Relaxed structures: P63/mmc Ti3SiC2(0001) on 6H SiC(0001)B

4 cells of Ti3SiC2(0001) on 4 of SiC(0001)B, with [2-1-10] along [11-20]; the film is strained by +0.3% and +0.3% in the plane and −0.1% along its normal. The learned potential PET-MAD placed the film on the substrate, for up to three pairs of terminations. DFT then relaxed up to 6 Å on each side of the interface, with the rest of the substrate held and the rest of the film rigid, and the same atoms of each slab alone.

The interface (52 C, 44 Si and 24 Ti atoms), relaxed in r2SCAN+rVV10:
120
Lattice="6.1485 0 0 -3.0743 5.3248 0 0 0 51.84" pbc="T T F"
C -1.537 4.437 6.509
Si 4.612 0.888 7.148
Si 1.535 0.819 7.397
Si -0.059 3.586 7.4
Si 3.133 3.585 7.398
C -0.014 1.767 7.857
C 3.088 1.767 7.854
C 1.537 4.454 7.857
C -1.537 4.438 8.214
Si -0.007 1.772 9.829
Si 3.079 1.77 9.827
Si 1.537 4.445 9.828
Si -1.538 4.436 9.996
C 1.536 2.662 10.431
C 3.091 0.009 10.48
C 6.13 0.011 10.48
C 4.609 2.641 10.482
Si 0 0 12.374
Si 3.074 0 12.374
Si -1.537 2.662 12.374
Si 1.537 2.662 12.374
C 0 1.775 13.005
C 3.074 1.775 13.005
C -1.537 4.437 13.005
C 1.537 4.437 13.005
Si 0 1.775 14.89
Si 3.074 1.775 14.89
Si -1.537 4.437 14.89
Si 1.537 4.437 14.89
C 1.537 0.887 15.516
C 4.611 0.887 15.516
C 0 3.55 15.516
C 3.074 3.55 15.516
Si 1.537 0.887 17.402
Si 4.611 0.887 17.402
Si 0 3.55 17.402
Si 3.074 3.55 17.402
C 0 0 18.026
C 3.074 0 18.026
C -1.537 2.662 18.026
C 1.537 2.662 18.026
Si 0 0 19.917
Si 3.074 0 19.917
Si -1.537 2.662 19.917
Si 1.537 2.662 19.917
C 1.537 0.887 20.548
C 4.611 0.887 20.548
C 0 3.55 20.548
C 3.074 3.55 20.548
Si 1.537 0.887 22.433
Si 4.611 0.887 22.433
Si 0 3.55 22.433
Si 3.074 3.55 22.433
C 1.537 4.437 23.047
C 0.002 1.774 23.063
C 3.072 1.774 23.062
C -1.537 4.44 23.062
Si 1.537 4.437 24.928
Si 0.004 1.772 24.954
Si 3.069 1.772 24.954
Si -1.538 4.443 24.954
C -1.538 2.663 25.539
C 1.537 2.679 25.57
C 0.014 5.317 25.57
C 3.059 5.317 25.57
Si 4.611 2.662 27.398
Si 1.536 2.717 27.475
Si 0.044 5.299 27.474
Si 3.026 5.297 27.475
C -0.004 1.776 28.067
C 3.076 1.776 28.068
C -1.537 4.434 28.068
Ti 1.536 0.887 29.631
Ti 4.612 0.912 29.555
Ti -0.022 3.536 29.555
Ti 3.095 3.537 29.556
C -1.537 2.662 30.692
C 1.537 2.667 30.697
C 0.005 5.322 30.697
C 3.07 5.322 30.697
Ti 1.537 4.437 31.939
Ti -0.001 1.775 31.959
Ti 3.075 1.775 31.958
Ti -1.537 4.436 31.958
C 1.537 0.887 33.234
C 4.61 0.886 33.242
C 3.074 3.55 33.24
C 0 3.551 33.242
Ti 3.073 0 34.337
Ti 6.147 0 34.337
Ti 1.536 2.663 34.337
Ti 4.61 2.663 34.337
Si -0.001 1.775 36.358
Si 3.073 1.775 36.358
Si -1.538 4.438 36.358
Si 1.536 4.438 36.358
Ti 3.073 0 38.379
Ti 6.147 0 38.379
Ti 1.536 2.663 38.379
Ti 4.61 2.663 38.379
C 1.536 0.888 39.486
C 4.61 0.888 39.486
C -0.001 3.55 39.486
C 3.073 3.55 39.486
Ti -0.001 1.776 40.771
Ti 3.073 1.776 40.771
Ti -1.538 4.438 40.771
Ti 1.536 4.438 40.771
C 3.073 0 42.044
C 6.148 0 42.044
C 1.536 2.662 42.044
C 4.61 2.662 42.044
Ti 1.536 0.889 43.158
Ti 4.611 0.889 43.158
Ti -0.001 3.551 43.158
Ti 3.073 3.551 43.158
Si 0.004 1.784 45.307
Si 3.078 1.784 45.307
Si -1.533 4.446 45.307
Si 1.541 4.446 45.307

The slab of 6H SiC(0001)B alone (36 C and 36 Si atoms), relaxed in r2SCAN+rVV10:
72
Lattice="6.1485 0 0 -3.0743 5.3248 0 0 0 34.56" pbc="T T F"
C -1.537 4.437 6.556
Si 4.612 0.888 7.195
Si 1.535 0.819 7.444
Si -0.059 3.586 7.447
Si 3.133 3.585 7.446
C -0.014 1.767 7.905
C 3.088 1.767 7.901
C 1.537 4.454 7.904
C -1.537 4.438 8.262
Si -0.007 1.772 9.877
Si 3.079 1.77 9.875
Si 1.537 4.445 9.875
Si -1.538 4.436 10.044
C 3.091 0.009 10.527
C 6.13 0.011 10.528
C 4.609 2.641 10.529
C 1.536 2.662 10.478
Si 0 0 12.421
Si 3.074 0 12.421
Si -1.537 2.662 12.421
Si 1.537 2.662 12.421
C 0 1.775 13.052
C 3.074 1.775 13.052
C -1.537 4.437 13.052
C 1.537 4.437 13.052
Si 0 1.775 14.937
Si 3.074 1.775 14.937
Si -1.537 4.437 14.937
Si 1.537 4.437 14.937
C 1.537 0.887 15.563
C 4.611 0.887 15.563
C 0 3.55 15.563
C 3.074 3.55 15.563
Si 1.537 0.887 17.449
Si 4.611 0.887 17.449
Si 0 3.55 17.449
Si 3.074 3.55 17.449
C 0 0 18.073
C 3.074 0 18.073
C -1.537 2.662 18.073
C 1.537 2.662 18.073
Si 0 0 19.964
Si 3.074 0 19.964
Si -1.537 2.662 19.964
Si 1.537 2.662 19.964
C 1.537 0.887 20.595
C 4.611 0.887 20.595
C 0 3.55 20.595
C 3.074 3.55 20.595
Si 1.537 0.887 22.48
Si 4.611 0.887 22.48
Si 0 3.55 22.48
Si 3.074 3.55 22.48
C 0.005 1.772 23.096
C 3.069 1.772 23.096
C -1.537 4.444 23.095
C 1.537 4.437 23.1
Si -0.016 1.784 24.998
Si 3.089 1.784 24.998
Si -1.538 4.419 24.998
Si 1.537 4.437 24.997
C 1.536 2.68 25.606
C 4.611 2.662 25.552
C 0.015 5.316 25.606
C 3.058 5.316 25.606
Si 0.202 0.119 27.504
Si 2.871 0.118 27.505
Si 1.535 2.427 27.504
Si 4.61 2.663 27.479
C -0.04 1.798 28.028
C 3.111 1.798 28.026
C -1.539 4.394 28.025

The strained slab of P63/mmc Ti3SiC2(0001) alone (16 C, 8 Si and 24 Ti atoms), relaxed in r2SCAN+rVV10:
48
Lattice="6.1485 0 0 -3.0743 5.3248 0 0 0 28.8" pbc="T T F"
Ti 1.534 0.886 6.558
Ti 4.608 0.887 6.558
Ti -0.003 3.549 6.558
Ti 3.071 3.549 6.558
C 1.534 2.661 7.588
C 4.609 2.661 7.588
C -0.003 5.324 7.588
C 3.071 5.324 7.588
Ti -0.003 1.774 8.916
Ti 3.072 1.774 8.916
Ti -1.54 4.437 8.916
Ti 1.534 4.436 8.916
C 1.535 0.886 10.179
C 4.609 0.886 10.179
C -0.002 3.548 10.179
C 3.072 3.549 10.178
Ti 1.535 2.661 11.276
Ti 4.609 2.661 11.276
Ti -0.003 5.324 11.276
Ti 3.072 5.324 11.276
Si -0.003 1.774 13.297
Si 3.072 1.774 13.297
Si -1.54 4.436 13.297
Si 1.535 4.436 13.297
Ti 1.535 2.661 15.318
Ti 4.609 2.661 15.318
Ti -0.003 5.324 15.318
Ti 3.072 5.324 15.318
C 1.535 0.886 16.425
C 4.609 0.886 16.425
C -0.003 3.549 16.425
C 3.072 3.549 16.425
Ti -0.002 1.775 17.71
Ti 3.072 1.775 17.71
Ti -1.539 4.437 17.71
Ti 1.535 4.437 17.71
C 1.535 2.661 18.983
C 4.609 2.661 18.983
C -0.002 5.323 18.983
C 3.072 5.323 18.983
Ti 1.535 0.888 20.097
Ti 4.609 0.888 20.097
Ti -0.002 3.55 20.097
Ti 3.072 3.55 20.097
Si 0.002 1.782 22.246
Si 3.077 1.782 22.246
Si -1.535 4.445 22.246
Si 1.539 4.445 22.246
